Relaxed crystal structures

TiHg (P4/mmm), relaxed in revTPSS:
{"group": "P4/mmm", "cell": {"a": 3.006, "c": 4.022}, "sites": [["Ti", "1a", 0, 0, 0], ["Hg", "1d", 0.5, 0.5, 0.5]]}
